Relaxed structures from a DFT study of the Σ11 (332)[1-10] symmetric tilt grain boundary in diamond-cubic Si

They can include metastable forms and reference structures, such as a clean host or a free molecule. Learned potentials proposed many of the starting structures, and made any amorphous part.

One form of the boundary (Si100), relaxed in r2SCAN:
100
Lattice="3.8497 0 0 0 18.0565 0 0 0 29.0763" pbc="T T T"
Si 0 3.883 0.319
Si 0 8.36 0.631
Si 1.925 11.71 1.038
Si 1.925 7.111 1.15
Si 0 14.966 1.431
Si 0 10.5 1.696
Si 1.925 0.286 1.835
Si 1.925 13.772 2.129
Si 0 17.118 2.331
Si 0 3.453 2.639
Si 1.925 2.226 3.214
Si 1.925 6.696 3.467
Si 0 5.401 3.961
Si 0 10.136 4.067
Si 1.925 8.848 4.526
Si 1.925 13.379 4.472
Si 0 16.711 4.58
Si 1.925 15.571 5.224
Si 0 12.246 5.266
Si 1.925 1.726 5.56
Si 0 0.49 6.005
Si 0 4.795 6.254
Si 1.925 8.188 6.751
Si 1.925 3.609 6.966
Si 0 6.911 7.167
Si 1.925 15.939 7.516
Si 0 12.637 7.717
Si 0 17.216 7.933
Si 1.925 13.823 8.429
Si 1.925 9.518 8.678
Si 0 10.754 9.124
Si 1.925 3.218 9.417
Si 0 6.543 9.46
Si 1.925 7.683 10.104
Si 0 4.35 10.211
Si 0 17.876 10.158
Si 1.925 1.108 10.617
Si 1.925 14.429 10.722
Si 0 15.725 11.217
Si 0 11.254 11.469
Si 1.925 12.481 12.045
Si 1.925 8.09 12.353
Si 0 4.744 12.554
Si 0 9.315 12.849
Si 1.925 1.471 12.987
Si 1.925 5.938 13.252
Si 0 16.14 13.533
Si 0 2.682 13.646
Si 1.925 17.388 14.052
Si 1.925 12.911 14.365
Si 0 14.173 14.857
Si 0 9.697 15.17
Si 1.925 6.347 15.576
Si 1.925 10.945 15.688
Si 0 3.09 15.97
Si 0 7.557 16.235
Si 1.925 17.77 16.373
Si 1.925 4.284 16.667
Si 0 0.938 16.869
Si 0 14.604 17.177
Si 1.925 15.831 17.753
Si 1.925 11.36 18.005
Si 0 12.656 18.499
Si 0 7.92 18.605
Si 1.925 4.678 19.01
Si 0 1.345 19.118
Si 1.925 9.209 19.064
Si 1.925 2.486 19.762
Si 0 5.811 19.804
Si 1.925 16.331 20.098
Si 0 17.566 20.543
Si 0 13.261 20.792
Si 1.925 9.868 21.289
Si 1.925 14.448 21.505
Si 0 11.145 21.706
Si 1.925 2.117 22.054
Si 0 5.42 22.255
Si 0 0.84 22.471
Si 1.925 4.233 22.967
Si 1.925 8.538 23.217
Si 0 7.303 23.662
Si 0 11.514 23.998
Si 1.925 14.839 23.956
Si 1.925 10.374 24.642
Si 0 0.181 24.696
Si 0 13.706 24.749
Si 1.925 16.949 25.155
Si 1.925 3.627 25.26
Si 0 2.332 25.755
Si 0 6.802 26.007
Si 1.925 5.575 26.583
Si 1.925 9.967 26.891
Si 0 13.312 27.093
Si 0 8.742 27.387
Si 1.925 16.585 27.525
Si 1.925 12.119 27.79
Si 0 1.917 28.072
Si 0 15.375 28.184
Si 1.925 0.668 28.59
Si 1.925 5.145 28.903

One form of the boundary (Si108), relaxed in r2SCAN:
108
Lattice="3.8497 0 0 0 18.0565 0 0 0 31.5924" pbc="T T T"
Si 0 6.762 0.322
Si 0 11.3 0.354
Si 1.925 14.528 0.798
Si 1.925 10.063 0.961
Si 0 17.933 1.287
Si 0 13.372 1.484
Si 1.925 16.66 1.757
Si 1.925 3.119 2.013
Si 0 1.883 2.521
Si 0 6.345 2.677
Si 1.925 5.12 3.323
Si 1.925 9.653 3.304
Si 0 13.014 3.815
Si 0 8.38 3.871
Si 1.925 16.245 4.031
Si 1.925 11.789 4.351
Si 0 1.447 4.805
Si 0 15.146 4.847
Si 1.925 0.185 5.197
Si 1.925 4.668 5.723
Si 0 3.363 6.179
Si 0 7.916 6.21
Si 1.925 11.355 6.628
Si 1.925 6.731 6.971
Si 0 10.081 7.096
Si 0 15.831 7.178
Si 1.925 17.175 7.247
Si 0 2.283 8.29
Si 1.925 12.89 8.448
Si 1.925 0.935 8.653
Si 0 14.178 8.846
Si 0 9.97 9.412
Si 1.925 6.709 9.462
Si 1.925 11.146 9.981
Si 0 3.446 10.322
Si 0 7.836 10.265
Si 1.925 4.715 10.74
Si 1.925 0.329 10.931
Si 0 14.899 11.17
Si 0 1.484 11.61
Si 1.925 16.157 11.764
Si 1.925 11.702 12.2
Si 0 8.354 12.607
Si 0 12.97 12.606
Si 1.925 5.16 13.098
Si 1.925 9.592 13.238
Si 0 6.34 13.801
Si 0 1.874 13.865
Si 1.925 16.548 14.148
Si 1.925 3.134 14.306
Si 0 17.767 14.778
Si 0 13.348 14.921
Si 1.925 14.562 15.475
Si 1.925 10.027 15.57
Si 0 11.294 16.119
Si 0 6.757 16.15
Si 1.925 3.528 16.594
Si 1.925 7.993 16.757
Si 0 0.124 17.084
Si 0 4.684 17.28
Si 1.925 1.396 17.553
Si 1.925 14.938 17.809
Si 0 16.173 18.317
Si 0 11.712 18.474
Si 1.925 8.403 19.1
Si 1.925 12.936 19.119
Si 0 5.042 19.612
Si 0 9.676 19.667
Si 1.925 1.812 19.827
Si 1.925 6.267 20.147
Si 0 2.911 20.643
Si 0 16.61 20.602
Si 1.925 17.871 20.993
Si 1.925 13.388 21.519
Si 0 10.14 22.006
Si 0 14.694 21.975
Si 1.925 6.702 22.424
Si 1.925 11.325 22.768
Si 0 7.975 22.892
Si 1.925 0.882 23.044
Si 0 2.226 22.974
Si 0 15.773 24.086
Si 1.925 5.166 24.245
Si 1.925 17.121 24.449
Si 0 3.879 24.642
Si 0 8.087 25.208
Si 1.925 11.347 25.258
Si 1.925 6.911 25.777
Si 0 10.221 26.061
Si 0 14.61 26.118
Si 1.925 13.342 26.536
Si 1.925 17.727 26.727
Si 0 3.158 26.966
Si 0 16.572 27.406
Si 1.925 1.9 27.561
Si 1.925 6.355 27.996
Si 0 5.087 28.402
Si 0 9.703 28.403
Si 1.925 12.897 28.894
Si 1.925 8.464 29.034
Si 0 11.717 29.597
Si 0 16.183 29.661
Si 1.925 1.509 29.944
Si 1.925 14.923 30.102
Si 0 0.289 30.574
Si 0 4.709 30.718
Si 1.925 3.494 31.271
Si 1.925 8.03 31.367

One form of the boundary (Si108), relaxed in r2SCAN:
108
Lattice="3.8497 0 0 0 18.0565 0 0 0 31.4157" pbc="T T T"
Si 1.925 3.915 0.033
Si 1.925 8.443 0.131
Si 0 7.179 0.648
Si 0 11.711 0.74
Si 1.925 14.974 1.174
Si 1.925 10.464 1.334
Si 0 0.165 1.722
Si 0 13.795 1.886
Si 1.925 3.529 2.301
Si 1.925 17.01 2.36
Si 0 2.289 2.703
Si 0 6.739 2.958
Si 1.925 5.522 3.572
Si 1.925 10.023 3.671
Si 0 8.721 4.205
Si 0 13.431 4.282
Si 1.925 16.64 4.72
Si 1.925 12.148 4.758
Si 0 1.897 4.938
Si 0 15.524 5.522
Si 1.925 0.757 5.55
Si 1.925 5.008 5.898
Si 0 3.765 6.327
Si 0 8.084 6.504
Si 1.925 11.472 6.986
Si 1.925 6.908 7.263
Si 0 10.192 7.411
Si 1.925 1.164 7.837
Si 0 15.937 7.984
Si 0 2.444 8.261
Si 1.925 17.113 8.743
Si 1.925 12.793 8.92
Si 0 14.036 9.349
Si 1.925 6.496 9.726
Si 0 9.785 9.697
Si 1.925 10.925 10.309
Si 0 3.119 10.489
Si 0 7.612 10.528
Si 1.925 4.403 10.965
Si 1.925 17.749 11.042
Si 0 0.994 11.576
Si 0 14.551 11.675
Si 1.925 15.767 12.29
Si 1.925 11.317 12.544
Si 0 7.982 12.887
Si 0 12.557 12.946
Si 1.925 4.767 13.361
Si 1.925 9.193 13.525
Si 0 1.436 13.913
Si 0 5.946 14.073
Si 1.925 2.683 14.508
Si 1.925 16.207 14.6
Si 0 17.471 15.117
Si 0 12.943 15.214
Si 1.925 14.142 15.741
Si 1.925 9.614 15.838
Si 0 6.345 16.447
Si 0 10.878 16.355
Si 1.925 3.083 16.882
Si 1.925 7.593 17.042
Si 0 17.892 17.43
Si 0 4.262 17.594
Si 1.925 14.528 18.009
Si 1.925 1.046 18.068
Si 0 15.768 18.411
Si 0 11.317 18.666
Si 1.925 12.534 19.28
Si 1.925 8.034 19.379
Si 0 9.335 19.913
Si 0 4.626 19.99
Si 1.925 1.417 20.427
Si 1.925 5.909 20.466
Si 0 16.16 20.646
Si 0 2.532 21.229
Si 1.925 17.3 21.258
Si 1.925 13.048 21.606
Si 0 14.292 22.035
Si 0 9.972 22.212
Si 1.925 6.584 22.694
Si 1.925 11.148 22.971
Si 0 7.864 23.119
Si 1.925 16.892 23.544
Si 0 2.12 23.692
Si 0 15.613 23.969
Si 1.925 0.944 24.451
Si 1.925 5.263 24.628
Si 0 4.02 25.057
Si 0 8.271 25.405
Si 1.925 11.561 25.434
Si 1.925 7.132 26.017
Si 0 10.445 26.236
Si 0 14.937 26.197
Si 1.925 13.654 26.673
Si 1.925 0.307 26.75
Si 0 17.062 27.284
Si 0 3.506 27.383
Si 1.925 2.289 27.997
Si 1.925 6.739 28.252
Si 0 10.075 28.595
Si 0 5.5 28.654
Si 1.925 13.29 29.069
Si 1.925 8.864 29.233
Si 0 16.621 29.621
Si 0 12.111 29.781
Si 1.925 15.373 30.216
Si 1.925 1.85 30.308
Si 0 0.586 30.825
Si 0 5.114 30.922

The boundary's supercell (Si300), relaxed in r2SCAN:
300
Lattice="11.549 0 0 0 18.0565 0 0 0 29.0763" pbc="T T T"
Si 0 3.88 0.319
Si 3.85 3.879 0.319
Si 7.699 3.879 0.319
Si -0.001 8.356 0.633
Si 3.849 8.356 0.633
Si 7.698 8.356 0.633
Si 1.924 11.706 1.04
Si 5.774 11.706 1.04
Si 9.624 11.706 1.04
Si 1.924 7.107 1.152
Si 5.773 7.107 1.151
Si 9.623 7.107 1.152
Si 0 14.963 1.432
Si 3.85 14.962 1.432
Si 7.699 14.963 1.432
Si 0 10.496 1.698
Si 3.849 10.496 1.698
Si 7.699 10.496 1.698
Si 1.924 0.283 1.834
Si 5.774 0.283 1.835
Si 9.623 0.283 1.835
Si 1.925 13.769 2.13
Si 5.774 13.769 2.131
Si 9.624 13.769 2.131
Si -0.001 17.115 2.331
Si 3.849 17.114 2.331
Si 7.698 17.115 2.332
Si 3.848 3.449 2.639
Si 7.698 3.449 2.639
Si 11.548 3.449 2.639
Si 1.923 2.222 3.214
Si 5.773 2.222 3.214
Si 9.623 2.222 3.215
Si 1.925 6.692 3.469
Si 5.774 6.692 3.468
Si 9.625 6.692 3.469
Si 0 5.396 3.963
Si 3.85 5.396 3.963
Si 7.7 5.397 3.963
Si 0 10.133 4.069
Si 3.85 10.132 4.068
Si 7.699 10.132 4.068
Si 1.925 8.844 4.527
Si 5.774 8.844 4.527
Si 9.624 8.844 4.528
Si 1.925 13.375 4.474
Si 5.774 13.375 4.474
Si 9.624 13.375 4.474
Si 0.002 16.708 4.58
Si 3.852 16.708 4.58
Si 7.701 16.708 4.58
Si 1.927 15.568 5.225
Si 5.776 15.568 5.225
Si 9.626 15.568 5.225
Si 0 12.243 5.268
Si 3.849 12.242 5.268
Si 7.699 12.242 5.268
Si 1.925 1.723 5.56
Si 5.774 1.724 5.56
Si 9.624 1.724 5.56
Si 0 0.487 6.005
Si 3.85 0.488 6.005
Si 7.699 0.488 6.005
Si 0 4.793 6.257
Si 3.849 4.792 6.257
Si 7.699 4.792 6.257
Si 1.925 8.186 6.753
Si 5.775 8.186 6.753
Si 9.624 8.186 6.753
Si 1.925 3.605 6.968
Si 5.774 3.606 6.968
Si 9.624 3.606 6.968
Si 0 6.91 7.169
Si 3.85 6.909 7.17
Si 7.7 6.909 7.17
Si 1.923 15.938 7.517
Si 5.773 15.939 7.517
Si 9.623 15.938 7.517
Si 0.001 12.637 7.719
Si 3.85 12.637 7.718
Si 7.7 12.637 7.719
Si 3.848 17.215 7.933
Si 7.698 17.216 7.932
Si 11.547 17.215 7.933
Si 1.925 13.823 8.431
Si 5.775 13.823 8.43
Si 9.624 13.823 8.431
Si 1.925 9.519 8.679
Si 5.774 9.519 8.679
Si 9.624 9.519 8.68
Si 0 10.754 9.125
Si 3.85 10.755 9.125
Si 7.699 10.754 9.125
Si 1.925 3.219 9.42
Si 5.775 3.22 9.42
Si 9.624 3.22 9.419
Si 0 6.544 9.462
Si 3.85 6.544 9.463
Si 7.7 6.544 9.463
Si 1.925 7.685 10.106
Si 5.775 7.685 10.106
Si 9.625 7.684 10.106
Si 0 4.352 10.213
Si 3.85 4.352 10.213
Si 7.7 4.352 10.213
Si 0 17.877 10.157
Si 3.85 17.877 10.157
Si 7.7 17.877 10.157
Si 1.925 1.109 10.616
Si 5.775 1.109 10.616
Si 9.625 1.109 10.616
Si 1.925 14.431 10.723
Si 5.774 14.431 10.722
Si 9.624 14.431 10.723
Si 0 15.726 11.216
Si 3.85 15.726 11.217
Si 7.699 15.726 11.216
Si 0.001 11.256 11.47
Si 3.851 11.256 11.47
Si 7.701 11.257 11.47
Si 1.926 12.483 12.046
Si 5.776 12.483 12.046
Si 9.626 12.484 12.045
Si 1.924 8.093 12.354
Si 5.774 8.093 12.354
Si 9.624 8.093 12.354
Si 0 4.747 12.556
Si 3.85 4.747 12.556
Si 7.7 4.747 12.556
Si -0.001 9.317 12.85
Si 3.849 9.318 12.85
Si 7.699 9.318 12.85
Si 1.925 1.474 12.987
Si 5.774 1.474 12.987
Si 9.624 1.475 12.987
Si 1.925 5.941 13.254
Si 5.775 5.941 13.254
Si 9.624 5.941 13.254
Si 0 16.142 13.533
Si 3.85 16.142 13.533
Si 7.699 16.143 13.533
Si 0 2.684 13.646
Si 3.85 2.684 13.647
Si 7.699 2.684 13.646
Si 1.925 17.391 14.052
Si 5.774 17.391 14.052
Si 9.624 17.391 14.052
Si 1.925 12.915 14.366
Si 5.775 12.915 14.365
Si 9.624 12.915 14.365
Si 0 14.177 14.857
Si 3.849 14.177 14.858
Si 7.699 14.177 14.857
Si 0.001 9.701 15.171
Si 3.851 9.701 15.171
Si 7.7 9.7 15.171
Si 1.925 6.35 15.578
Si 5.775 6.35 15.578
Si 9.625 6.351 15.578
Si 1.926 10.949 15.69
Si 5.776 10.949 15.69
Si 9.625 10.95 15.69
Si 0 3.094 15.97
Si 3.85 3.094 15.97
Si 7.699 3.094 15.97
Si 0 7.561 16.236
Si 3.85 7.561 16.236
Si 7.7 7.561 16.236
Si 1.926 17.774 16.373
Si 5.775 17.774 16.373
Si 9.625 17.774 16.372
Si 1.925 4.288 16.669
Si 5.775 4.288 16.669
Si 9.624 4.288 16.669
Si 0.001 0.942 16.869
Si 3.851 0.942 16.87
Si 7.7 0.942 16.869
Si 0.001 14.607 17.177
Si 3.851 14.607 17.178
Si 7.701 14.607 17.177
Si 1.926 15.834 17.753
Si 5.776 15.834 17.752
Si 9.626 15.834 17.753
Si 1.924 11.364 18.007
Si 5.775 11.364 18.007
Si 9.624 11.364 18.007
Si 0 12.66 18.502
Si 3.849 12.66 18.501
Si 7.699 12.66 18.501
Si 0 7.924 18.607
Si 3.85 7.924 18.606
Si 7.699 7.924 18.606
Si 1.925 4.682 19.012
Si 5.775 4.682 19.013
Si 9.624 4.681 19.012
Si 3.848 1.349 19.119
Si 7.697 1.349 19.118
Si 11.547 1.349 19.118
Si 1.925 9.213 19.066
Si 5.775 9.213 19.065
Si 9.624 9.213 19.065
Si 1.923 2.489 19.763
Si 5.773 2.489 19.763
Si 9.622 2.488 19.763
Si 0 5.814 19.806
Si 3.85 5.815 19.806
Si 7.7 5.814 19.806
Si 1.925 16.333 20.098
Si 5.775 16.333 20.098
Si 9.624 16.333 20.098
Si 0 17.569 20.543
Si 3.85 17.568 20.543
Si 7.699 17.569 20.543
Si 0 13.264 20.796
Si 3.85 13.264 20.795
Si 7.7 13.264 20.795
Si 1.925 9.87 21.292
Si 5.774 9.871 21.291
Si 9.624 9.87 21.291
Si 1.925 14.451 21.506
Si 5.775 14.451 21.506
Si 9.624 14.451 21.507
Si 0 11.147 21.708
Si 3.849 11.148 21.708
Si 7.699 11.148 21.708
Si 1.926 2.118 22.055
Si 5.776 2.118 22.055
Si 9.625 2.118 22.055
Si -0.001 5.419 22.257
Si 3.849 5.42 22.257
Si 7.699 5.419 22.257
Si 0.002 0.841 22.471
Si 3.851 0.841 22.47
Si 7.701 0.841 22.471
Si 1.925 4.234 22.969
Si 5.774 4.233 22.968
Si 9.624 4.234 22.969
Si 1.925 8.537 23.218
Si 5.775 8.538 23.217
Si 9.624 8.538 23.217
Si 0 7.302 23.663
Si 3.85 7.302 23.663
Si 7.699 7.302 23.663
Si 0 11.512 24
Si 3.849 11.512 24.001
Si 7.699 11.512 24.001
Si 1.925 14.837 23.958
Si 5.774 14.837 23.958
Si 9.624 14.837 23.958
Si 1.924 10.372 24.644
Si 5.774 10.372 24.644
Si 9.624 10.372 24.644
Si 0 0.179 24.695
Si 3.849 0.179 24.695
Si 7.699 0.18 24.695
Si 0 13.705 24.751
Si 3.849 13.704 24.751
Si 7.699 13.705 24.751
Si 1.924 16.947 25.154
Si 5.774 16.947 25.154
Si 9.624 16.948 25.155
Si 1.925 3.625 25.261
Si 5.775 3.626 25.261
Si 9.624 3.626 25.261
Si 0 2.33 25.755
Si 3.85 2.33 25.755
Si 7.699 2.33 25.755
Si 3.848 6.8 26.008
Si 7.698 6.8 26.008
Si 11.548 6.8 26.008
Si 1.923 5.573 26.583
Si 5.773 5.573 26.584
Si 9.623 5.573 26.584
Si 1.925 9.964 26.892
Si 5.775 9.964 26.892
Si 9.625 9.964 26.892
Si 0 13.309 27.094
Si 3.849 13.309 27.094
Si 7.699 13.31 27.094
Si 0.001 8.739 27.388
Si 3.85 8.739 27.388
Si 7.7 8.739 27.388
Si 1.925 16.582 27.525
Si 5.775 16.582 27.525
Si 9.624 16.583 27.525
Si 1.925 12.116 27.792
Si 5.774 12.116 27.792
Si 9.624 12.116 27.792
Si 0 1.914 28.071
Si 3.85 1.914 28.071
Si 7.699 1.914 28.071
Si 0 15.372 28.185
Si 3.85 15.372 28.184
Si 7.699 15.373 28.185
Si 1.924 0.665 28.59
Si 5.775 0.665 28.591
Si 9.624 0.666 28.59
Si 1.925 5.142 28.903
Si 5.774 5.141 28.904
Si 9.624 5.142 28.904

The cleaved cell (Si100, net moment 0.3 μB), relaxed in r2SCAN with forces of up to 0.17 eV/Å left:
100
Lattice="3.8497 0 0 0 18.0565 0 0 0 42.0763" pbc="T T F"
Si 1.925 2.088 6.93
Si 1.925 8.776 7.215
Si 0.001 7.51 7.507
Si 0.001 1.115 7.626
Si 0.001 5.299 8.016
Si 1.925 15.95 8.234
Si 1.925 3.986 8.259
Si 0.001 17.146 8.707
Si 0.001 12.709 8.895
Si 1.925 13.921 9.321
Si 1.925 9.54 9.45
Si 0.001 10.723 10.056
Si 0.001 6.43 10.16
Si 1.925 3.279 10.56
Si 1.925 7.623 10.756
Si 0.001 17.851 10.985
Si 0.001 4.393 11.321
Si 1.925 1.079 11.504
Si 1.925 14.507 11.625
Si 0.001 15.767 12.138
Si 0.001 11.236 12.37
Si 1.925 12.491 12.889
Si 1.925 8.03 13.068
Si 0.001 4.789 13.603
Si 0.001 9.248 13.654
Si 1.925 1.453 13.883
Si 1.925 5.989 14.206
Si 0.001 16.165 14.452
Si 0.001 2.663 14.557
Si 1.925 17.4 14.981
Si 1.925 12.917 15.216
Si 0.001 14.172 15.731
Si 0.001 9.654 15.989
Si 1.925 6.385 16.51
Si 1.925 10.919 16.504
Si 0.001 3.083 16.878
Si 0.001 7.576 17.162
Si 1.925 17.781 17.293
Si 1.925 4.292 17.553
Si 0.001 0.943 17.795
Si 0.001 14.605 18.051
Si 1.925 15.83 18.641
Si 1.925 11.343 18.834
Si 0.001 12.639 19.341
Si 0.001 7.934 19.519
Si 1.925 4.689 19.896
Si 0.001 1.362 20.035
Si 1.925 9.222 19.954
Si 1.925 2.506 20.666
Si 0.001 5.813 20.695
Si 1.925 16.346 20.982
Si 0.001 17.578 21.449
Si 0.001 13.259 21.633
Si 1.925 9.888 22.171
Si 1.925 14.444 22.349
Si 0.001 11.159 22.578
Si 1.925 2.139 22.958
Si 0.001 5.417 23.15
Si 0.001 0.867 23.367
Si 1.925 4.246 23.896
Si 1.925 8.557 24.101
Si 0.001 7.309 24.53
Si 1.925 14.851 24.791
Si 0.001 11.537 24.864
Si 1.925 10.406 25.516
Si 0.001 0.198 25.581
Si 0.001 13.735 25.592
Si 1.925 16.955 25.99
Si 1.925 3.631 26.201
Si 0.001 2.328 26.691
Si 0.001 6.79 26.865
Si 1.925 5.596 27.518
Si 1.925 9.991 27.764
Si 0.001 13.342 27.925
Si 0.001 8.738 28.19
Si 1.925 16.569 28.338
Si 1.925 12.169 28.632
Si 0.001 1.9 29.02
Si 0.001 15.395 29.029
Si 1.925 0.606 29.465
Si 1.925 5.181 29.88
Si 0.001 3.875 30.356
Si 0.001 8.366 30.483
Si 1.925 11.806 30.963
Si 1.925 7.22 31.216
Si 0.001 14.986 31.349
Si 0.001 10.529 31.417
Si 1.925 0.117 31.774
Si 1.925 13.875 32.149
Si 0.001 17.036 32.462
Si 1.925 2.228 32.663
Si 0.001 3.461 32.742
Si 1.925 6.269 33.543
Si 1.925 8.517 33.683
Si 0.001 9.826 33.655
Si 0.001 5.19 34.289
Si 1.925 12.795 34.514
Si 1.925 15.05 34.52
Si 0.001 16.345 34.696
Si 0.001 11.646 35.146

The cleaved cell (Si100), relaxed in r2SCAN:
100
Lattice="3.8497 0 0 0 18.0565 0 0 0 42.0763" pbc="T T F"
Si 0.001 17.031 7.092
Si 0.001 12.268 7.347
Si 1.925 15.769 7.262
Si 0.001 5.899 7.673
Si 1.925 13.525 7.674
Si 1.925 6.986 8.216
Si 0.001 10.436 8.779
Si 1.925 2.964 8.868
Si 1.925 9.126 8.97
Si 0.001 4.199 9.26
Si 0.001 17.769 9.334
Si 1.925 0.916 9.919
Si 1.925 14.52 9.926
Si 0.001 15.746 10.497
Si 0.001 11.38 10.913
Si 1.925 8.308 11.272
Si 1.925 12.62 11.33
Si 0.001 4.843 11.557
Si 0.001 9.379 12.1
Si 1.925 1.49 12.214
Si 1.925 6.091 12.174
Si 0.001 2.779 12.73
Si 0.001 16.206 12.799
Si 1.925 17.446 13.322
Si 1.925 13.043 13.638
Si 0.001 14.279 14.144
Si 0.001 9.758 14.398
Si 1.925 6.475 14.576
Si 1.925 11.027 14.878
Si 0.001 3.19 15.055
Si 0.001 7.615 15.378
Si 1.925 17.858 15.613
Si 1.925 4.406 15.711
Si 0.001 1.055 16.025
Si 0.001 14.718 16.439
Si 1.925 15.938 17.008
Si 1.925 11.457 17.194
Si 0.001 12.749 17.709
Si 0.001 8.001 17.752
Si 1.925 4.791 18.078
Si 1.925 9.298 18.224
Si 0.001 1.464 18.268
Si 1.925 2.608 18.886
Si 0.001 5.895 18.911
Si 1.925 16.451 19.331
Si 0.001 17.7 19.72
Si 0.001 13.383 19.988
Si 1.925 10.003 20.443
Si 1.925 14.556 20.715
Si 0.001 11.271 20.892
Si 1.925 2.243 21.185
Si 0.001 5.528 21.361
Si 0.001 0.975 21.633
Si 1.925 4.354 22.088
Si 1.925 8.671 22.357
Si 0.001 7.423 22.745
Si 0.001 11.636 23.191
Si 1.925 14.923 23.165
Si 1.925 10.492 23.809
Si 0.001 0.27 23.852
Si 0.001 13.819 23.998
Si 1.925 17.03 24.324
Si 1.925 3.72 24.368
Si 0.001 2.429 24.883
Si 0.001 6.91 25.068
Si 1.925 5.69 25.637
Si 1.925 10.083 26.052
Si 0.001 13.434 26.365
Si 0.001 8.83 26.463
Si 1.925 16.644 26.699
Si 1.925 12.218 27.021
Si 0.001 1.999 27.198
Si 0.001 15.503 27.5
Si 1.925 0.729 27.678
Si 1.925 5.251 27.932
Si 0.001 4.014 28.439
Si 0.001 8.418 28.754
Si 1.925 7.178 29.277
Si 1.925 11.807 29.346
Si 0.001 10.518 29.862
Si 0.001 15.12 29.902
Si 1.925 0.351 29.977
Si 1.925 13.871 30.519
Si 0.001 3.591 30.747
Si 0.001 17.337 30.805
Si 1.925 2.352 31.164
Si 1.925 6.718 31.579
Si 0.001 5.491 32.151
Si 0.001 9.944 32.157
Si 1.925 8.741 32.742
Si 1.925 13.227 32.816
Si 0.001 0.098 33.107
Si 0.001 11.992 33.209
Si 1.925 1.408 33.297
Si 0.001 16.014 33.86
Si 0.001 4.497 34.402
Si 1.925 14.927 34.404
Si 1.925 3.24 34.729
Si 0.001 6.741 34.815
Si 1.925 8.003 34.984
